Relaxed point defects in Pd2Ga3 (P-3m1)

Each is one defect in a periodic cell, named by the atoms that it adds and removes. Nearby atoms may have rearranged, and its site needn't be the most stable one. Unless it was free, the lattice is the bulk crystal's, which may come from another functional.

One interstitial H atom (Ga9HPd6), relaxed in r2SCAN with the lattice free:
16
Lattice="-0.0322 0.0186 5.1558 6.4381 3.6765 5.1291 -0.0352 7.4138 -5.1291" pbc="T T T"
Ga -0.002 5.064 -3.294
Pd -0.022 4.995 -0.758
Pd 2.156 8.664 -0.729
Ga 4.294 7.43 0.037
Pd 0.017 2.505 0.776
Pd 2.144 6.157 0.784
Ga 4.23 4.919 1.835
Ga 2.432 8.505 1.9
H 0.9 1.995 2.151
Ga 2.115 6.191 3.327
Ga 6.17 6.346 3.321
Pd 4.279 4.97 4.371
Ga 0.027 0.072 5.083
Ga 2.13 3.713 5.083
Pd 4.356 2.513 5.913
Ga 4.312 2.522 8.456
